Relaxed surfaces of ZrHf2B4N (R-3m)

Miller indices refer to the conventional cell with roughly a = 3.2 Å, c = 29.0 Å. A slab's termination, or an adsorbate's site, needn't be the most stable one. Unless it was free, the lattice is the bulk crystal's, which may come from another functional.

A (01-18) slab (20 B, 10 Hf, 5 N and 5 Zr atoms), relaxed in r2SCAN:
40
Lattice="3.1504 0 0 0 12.1777 0 0 0 24.4844" pbc="T T F"
B 1.575 0.535 7.632
B 0 5.095 7.643
N 0 8.557 7.804
Zr 0 2.458 7.869
Hf 1.575 6.971 7.885
Hf 1.575 10.157 8.037
B 1.575 4.444 8.104
B 0 12.102 8.121
B 1.575 3.33 9.665
B 0 11.024 9.731
Hf 0 5.21 10.028
N 1.575 6.886 10.037
Zr 1.575 0.787 10.083
Hf 0 8.539 10.163
B 0 2.732 10.35
B 1.575 10.423 10.413
B 0 1.677 11.866
B 1.575 9.368 11.925
Hf 1.575 3.551 12.174
N 0 5.227 12.242
Zr 0 11.315 12.242
Hf 1.575 6.902 12.31
B 1.575 1.085 12.559
B 0 8.776 12.619
B 1.575 0.03 14.071
B 0 7.722 14.134
Hf 0 1.914 14.321
N 1.575 3.567 14.448
Zr 1.575 9.666 14.402
Hf 0 5.243 14.456
B 1.575 7.123 14.819
B 0 11.607 14.754
Hf 1.575 0.296 16.448
B 1.575 6.009 16.38
B 0 10.529 16.364
Hf 1.575 3.482 16.6
Zr 0 7.995 16.616
N 0 1.897 16.68
B 0 5.358 16.842
B 1.575 9.919 16.852

A (01-15) slab (40 B, 20 Hf, 10 N and 10 Zr atoms), relaxed in r2SCAN:
80
Lattice="3.1504 0 0 0 21.5444 0 0 0 27.3666" pbc="T T F"
Zr 0 21.461 7.581
B 1.575 19.619 7.715
B 0 8.47 7.79
B 1.575 8.294 8.235
B 0 19.153 8.335
Hf 0 6.269 8.548
N 1.575 4.699 8.632
Hf 1.575 17.266 8.637
N 0 15.663 8.708
B 1.575 1.246 9.126
Hf 0 3.191 9.052
Hf 1.575 14.138 9.085
B 0 12.261 9.194
Zr 0 9.761 9.837
B 1.575 11.728 9.796
B 0 0.806 9.908
B 1.575 7.633 9.963
B 0 18.444 10.13
Zr 1.575 20.415 10.055
B 0 7.224 10.781
Hf 1.575 5.297 10.948
B 1.575 18.01 10.923
Hf 0 16.123 11.031
N 0 3.631 11.147
N 1.575 14.476 11.211
Hf 1.575 1.968 11.487
B 1.575 10.934 11.516
Hf 0 12.837 11.514
B 0 0.105 11.638
Zr 1.575 8.49 12.348
B 0 10.471 12.291
B 1.575 21.213 12.439
B 0 6.5 12.452
Zr 0 19.242 12.528
B 1.575 17.274 12.607
B 1.575 6.063 13.262
Hf 0 4.136 13.39
Hf 1.575 14.93 13.437
B 0 16.843 13.409
N 1.575 2.507 13.683
N 0 13.279 13.683
Hf 1.575 11.629 13.93
Hf 0 0.878 13.976
B 0 9.715 13.958
B 1.575 20.495 14.105
Zr 0 7.317 14.838
B 1.575 9.285 14.76
B 1.575 5.346 14.927
B 0 20.059 14.914
Zr 1.575 18.068 15.019
B 0 16.087 15.076
B 0 4.908 15.728
Hf 1.575 3.046 15.879
Hf 0 13.721 15.853
B 1.575 15.625 15.85
N 0 1.383 16.22
N 1.575 12.083 16.156
Hf 0 10.435 16.336
B 1.575 8.548 16.443
Hf 1.575 21.261 16.418
B 0 19.335 16.586
B 0 8.114 17.236
Zr 1.575 6.143 17.311
B 1.575 18.925 17.404
B 0 4.208 17.458
Zr 0 16.798 17.53
B 1.575 14.83 17.57
B 1.575 3.768 18.241
B 0 14.297 18.173
Hf 0 1.823 18.314
Hf 1.575 12.42 18.281
N 1.575 0.315 18.735
Hf 1.575 9.293 18.729
N 0 10.896 18.659
Hf 0 20.289 18.819
B 0 7.405 19.031
B 1.575 18.264 19.132
B 0 18.088 19.577
B 1.575 6.939 19.652
Zr 0 5.098 19.786

A (0 1 -1 11) slab (48 B, 24 Hf, 12 N and 12 Zr atoms), relaxed in r2SCAN:
96
Lattice="6.3007 0 0 1.5752 13.98 0 0 0 26.4348" pbc="T T F"
N 6.301 10.7 7.554
Hf 1.529 11.968 7.919
Hf 4.772 11.969 7.92
B 3.154 0.492 7.986
B 6.295 0.491 7.987
B 3.151 13.817 8.439
B 6.299 13.809 8.425
Zr 1.576 2.331 8.487
Zr 4.724 2.336 8.498
B 1.575 4.926 8.657
B 4.724 4.931 8.656
B 3.149 4.221 9.017
B 6.301 4.22 9.015
Hf 3.151 6.729 9.17
Hf 6.3 6.722 9.166
N 1.58 8.269 9.354
N 4.72 8.269 9.356
Hf 6.303 9.856 9.56
Hf 3.147 9.869 9.721
B 3.151 12.452 9.734
B 6.3 12.486 9.794
B 1.566 11.74 10.304
B 4.734 11.741 10.308
Zr 3.146 0.336 10.435
Zr 6.304 0.338 10.43
B 3.15 2.897 10.401
B 6.301 2.899 10.399
B 1.574 2.201 10.988
B 4.725 2.199 10.992
Hf 1.575 4.697 11.038
Hf 4.725 4.693 11.036
N 3.15 6.34 11.284
N 6.3 6.337 11.284
Hf 1.574 7.958 11.649
Hf 4.728 7.958 11.648
B 1.572 10.464 11.599
B 4.729 10.463 11.603
B 3.151 9.78 12.186
B 6.3 9.774 12.167
B 1.574 0.929 12.328
B 4.726 0.928 12.329
Zr 3.148 12.332 12.28
Zr 6.302 12.347 12.307
B 3.15 0.23 12.921
B 6.301 0.229 12.922
Hf 3.15 2.734 12.904
Hf 6.3 2.732 12.904
N 1.575 4.373 13.216
N 4.725 4.377 13.219
Hf 3.151 6.017 13.531
Hf 6.301 6.019 13.531
B 3.151 8.52 13.514
B 6.3 8.521 13.513
B 1.575 7.822 14.106
B 4.727 7.822 14.107
Zr 1.574 10.383 14.128
Zr 4.728 10.399 14.155
B 4.725 12.95 14.249
B 1.576 12.957 14.268
Hf 1.573 0.793 14.787
Hf 4.727 0.793 14.786
B 3.147 12.268 14.832
B 6.304 12.267 14.835
N 3.15 2.41 15.151
N 6.301 2.414 15.15
Hf 1.576 4.058 15.399
Hf 4.726 4.054 15.397
B 4.727 6.55 15.447
B 1.575 6.551 15.443
B 3.151 5.853 16.034
B 6.301 5.852 16.036
Zr 3.155 8.415 16
Zr 6.297 8.412 16.005
B 3.142 10.99 16.127
B 6.31 10.991 16.131
B 1.576 10.244 16.641
B 4.725 10.278 16.701
Hf 4.728 12.861 16.714
Hf 1.573 12.875 16.875
N 1.58 0.482 17.079
N 4.721 0.481 17.081
Hf 3.15 2.021 17.265
Hf 6.302 2.029 17.268
B 3.152 4.529 17.418
B 6.301 4.531 17.42
B 1.576 3.82 17.779
B 4.725 3.825 17.778
Zr 1.577 6.414 17.937
Zr 4.725 6.419 17.948
B 1.577 8.922 18.01
B 4.725 8.913 17.996
B 3.147 8.259 18.449
B 6.306 8.259 18.448
Hf 3.104 10.762 18.515
Hf 6.347 10.762 18.516
N 1.575 12.031 18.881

A (1 0 -1 10) slab (24 B, 12 Hf, 6 N and 6 Zr atoms), relaxed in r2SCAN:
48
Lattice="3.1504 0 0 0 13.3443 0 0 0 26.1434" pbc="T T F"
B 0 2.157 7.624
Hf 0 4.829 7.811
B 1.575 2.838 8.018
Zr 1.575 0.271 8.055
N 0 6.95 8.142
B 1.575 10.995 8.051
Hf 0 9.074 8.501
B 0 11.616 8.539
B 1.575 4.126 9.519
Hf 1.575 6.609 9.696
B 0 12.961 9.893
Zr 0 2.18 10.077
N 1.575 8.851 10.053
B 0 4.709 10.216
Hf 1.575 11.076 10.49
B 1.575 0.217 10.593
B 0 6.005 11.521
Hf 0 8.482 11.683
B 1.575 1.501 11.929
Zr 1.575 4.043 12.085
N 0 10.724 12.088
B 1.575 6.587 12.22
Hf 0 12.952 12.458
B 0 2.089 12.619
B 1.575 7.865 13.525
Hf 1.575 10.347 13.685
B 0 3.368 13.924
Zr 0 5.912 14.059
N 1.575 12.575 14.056
B 0 8.453 14.215
Hf 1.575 1.472 14.46
B 1.575 3.95 14.623
B 0 9.737 15.55
Hf 0 12.223 15.653
B 1.575 5.245 15.927
N 0 1.103 16.091
Zr 1.575 7.774 16.066
B 1.575 10.338 16.25
Hf 0 3.345 16.448
B 0 5.828 16.624
Hf 1.575 0.88 17.642
B 1.575 11.683 17.604
N 1.575 3.005 18.002
B 0 7.117 18.125
Zr 0 9.683 18.088
B 0 12.303 18.093
Hf 1.575 5.125 18.333
B 1.575 7.797 18.519
